Relaxed crystal structures

Na2NbF6 (P42/mnm), relaxed in PBE:
{"group": "P4_2/mnm", "cell": {"a": 5.12, "c": 10.448}, "sites": [["Na", "4e", 0, 0, 0.3325], ["Nb", "2a", 0, 0, 0], ["F", "4f", 0.2698, 0.2698, 0], ["F", "8j", 0.3157, 0.3157, 0.3541]]}

Cr2TiO4F2 (P42/mnm), relaxed in PBE:
{"group": "P4_2/mnm", "cell": {"a": 4.603, "c": 9.032}, "sites": [["Cr", "4e", 0, 0, 0.3157], ["Ti", "2a", 0, 0, 0], ["F", "4f", 0.3092, 0.3092, 0], ["O", "8j", 0.3022, 0.3022, 0.34]]}

Cr2GeO4F2 (P42/mnm), relaxed in PBE:
{"group": "P4_2/mnm", "cell": {"a": 4.565, "c": 9.014}, "sites": [["Cr", "4e", 0, 0, 0.319], ["Ge", "2a", 0, 0, 0], ["F", "4f", 0.3076, 0.3076, 0], ["O", "8j", 0.3095, 0.3095, 0.342]]}

ZnMn2O4F2 (P42/mnm), relaxed in PBE:
{"group": "P4_2/mnm", "cell": {"a": 4.508, "c": 9.127}, "sites": [["Mn", "4e", 0, 0, 0.3123], ["Zn", "2a", 0, 0, 0], ["F", "4f", 0.3197, 0.3197, 0], ["O", "8j", 0.2978, 0.2978, 0.3257]]}

Li2MnCl6 (P42/mnm), relaxed in PBE:
{"group": "P4_2/mnm", "cell": {"a": 5.943, "c": 10.835}, "sites": [["Li", "4e", 0, 0, 0.3307], ["Mn", "2a", 0, 0, 0], ["Cl", "4f", 0.2746, 0.2746, 0], ["Cl", "8j", 0.313, 0.313, 0.347]]}

Na2MnCl6 (P42/mnm), relaxed in PBE:
{"group": "P4_2/mnm", "cell": {"a": 6.264, "c": 11.8}, "sites": [["Na", "4e", 0, 0, 0.3342], ["Mn", "2a", 0, 0, 0], ["Cl", "4f", 0.2591, 0.2591, 0], ["Cl", "8j", 0.3201, 0.3201, 0.3608]]}

Ag2MnF6 (P42/mnm), relaxed in PBE:
{"group": "P4_2/mnm", "cell": {"a": 5.221, "c": 10.231}, "sites": [["Ag", "4e", 0, 0, 0.3432], ["Mn", "2a", 0, 0, 0], ["F", "4f", 0.249, 0.249, 0], ["F", "8j", 0.327, 0.327, 0.3695]]}
